Relaxed structures: YSc2In3Te6

In YSc2In3Te6, a fraction x of the Te atoms was replaced by S. Every composition used one cell of 12 atoms with 6 of these sites, and the atoms and the lattice relaxed.

YSc2In3Te6 (C2/m), relaxed in r2SCAN+SOC:
{"group": "C2/m", "cell": {"a": 7.443, "b": 12.875, "c": 8.362, "beta": 107.24}, "sites": [["In", "2d", 0, 0.5, 0.5], ["In", "4h", 0, 0.1625, 0.5], ["Sc", "4g", 0, 0.3328, 0], ["Te", "4i", 0.2245, 0.5, 0.2097], ["Te", "8j", 0.2439, 0.1725, 0.2142], ["Y", "2a", 0, 0, 0]]}

YSc2In3Te6 (C2/m), relaxed in HSE06:
{"group": "C2/m", "cell": {"a": 7.431, "b": 12.855, "c": 8.422, "beta": 107.08}, "sites": [["In", "2d", 0, 0.5, 0.5], ["In", "4h", 0, 0.1619, 0.5], ["Sc", "4g", 0, 0.3327, 0], ["Te", "4i", 0.2228, 0.5, 0.2065], ["Te", "8j", 0.2432, 0.1728, 0.2112], ["Y", "2a", 0, 0, 0]]}

YSc2In3Te4S2 (C2), unstable to distortion according to a learned potential, relaxed in PBEsol:
{"group": "C2", "cell": {"a": 6.984, "b": 12.177, "c": 8.265, "beta": 108.53}, "sites": [["In", "2b", 0, 0.1605, 0.5], ["In", "2b", 0, 0.5303, 0.5], ["In", "2b", 0, 0.8061, 0.5], ["S", "4c", 0.2449, 0.174, 0.1661], ["Sc", "2a", 0, 0.3165, 0], ["Sc", "2a", 0, 0.6687, 0], ["Te", "4c", 0.2337, 0.4922, 0.2233], ["Te", "4c", 0.2459, 0.3351, 0.7706], ["Y", "2a", 0, 0.0153, 0]]}

YSc2In3Te4S2 (C2), unstable to distortion according to a learned potential, relaxed in r2SCAN+SOC:
{"group": "C2", "cell": {"a": 7.134, "b": 12.4, "c": 8.405, "beta": 108.56}, "sites": [["In", "2b", 0, 0.1615, 0.5], ["In", "2b", 0, 0.5264, 0.5], ["In", "2b", 0, 0.8067, 0.5], ["S", "4c", 0.2425, 0.1743, 0.1598], ["Sc", "2a", 0, 0.3167, 0], ["Sc", "2a", 0, 0.6684, 0], ["Te", "4c", 0.2332, 0.493, 0.2201], ["Te", "4c", 0.2474, 0.3351, 0.7742], ["Y", "2a", 0, 0.0157, 0]]}

YSc2In3Te4S2 (C2), unstable to distortion according to a learned potential, relaxed in HSE06:
{"group": "C2", "cell": {"a": 7.12, "b": 12.419, "c": 8.438, "beta": 108.65}, "sites": [["In", "2b", 0, 0.1614, 0.5], ["In", "2b", 0, 0.5251, 0.5], ["In", "2b", 0, 0.8093, 0.5], ["S", "4c", 0.2429, 0.1742, 0.1587], ["Sc", "2a", 0, 0.3161, 0], ["Sc", "2a", 0, 0.6685, 0], ["Te", "4c", 0.232, 0.4927, 0.2174], ["Te", "4c", 0.2478, 0.3349, 0.7769], ["Y", "2a", 0, 0.016, 0]]}

YSc2In3TeS5 (Cm), relaxed in PBEsol:
{"group": "Cm", "cell": {"a": 6.561, "b": 11.496, "c": 8.42, "beta": 110.95}, "sites": [["In", "2a", 0.4781, 0, 0.5758], ["In", "4b", 0.0672, 0.1949, 0.4443], ["S", "2a", 0.2579, 0, 0.8191], ["S", "4b", 0.2254, 0.3339, 0.8168], ["S", "4b", 0.241, 0.177, 0.1746], ["Sc", "4b", 0.4761, 0.1719, 0.9879], ["Te", "2a", 0.2475, 0.5, 0.2568], ["Y", "2a", 0.4972, 0.5, 0.0013]]}

YSc2In3TeS5 (Cm), relaxed in HSE06:
{"group": "Cm", "cell": {"a": 6.664, "b": 11.659, "c": 9.06, "beta": 111.29}, "sites": [["In", "2a", 0.0299, 0.5, 0.3872], ["In", "4b", 0.4351, 0.3032, 0.5849], ["S", "2a", 0.2368, 0.5, 0.1628], ["S", "4b", 0.2595, 0.323, 0.8351], ["S", "4b", 0.2749, 0.1658, 0.1671], ["Sc", "4b", 0.0232, 0.3271, 0.0098], ["Te", "2a", 0.2451, 0, 0.759], ["Y", "2a", 0.0029, 0, 0.997]]}

YSc2In3S6 (C2/m), relaxed in r2SCAN+SOC:
{"group": "C2/m", "cell": {"a": 6.642, "b": 11.489, "c": 7.765, "beta": 106.51}, "sites": [["In", "2d", 0, 0.5, 0.5], ["In", "4h", 0, 0.1641, 0.5], ["S", "4i", 0.217, 0.5, 0.1931], ["S", "8j", 0.2391, 0.1737, 0.197], ["Sc", "4g", 0, 0.3335, 0], ["Y", "2a", 0, 0, 0]]}

YSc2In3S6 (C2/m), relaxed in HSE06:
{"group": "C2/m", "cell": {"a": 6.642, "b": 11.491, "c": 7.792, "beta": 106.47}, "sites": [["In", "2d", 0, 0.5, 0.5], ["In", "4h", 0, 0.1637, 0.5], ["S", "4i", 0.2164, 0.5, 0.1913], ["S", "8j", 0.2385, 0.1738, 0.1951], ["Sc", "4g", 0, 0.3334, 0], ["Y", "2a", 0, 0, 0]]}
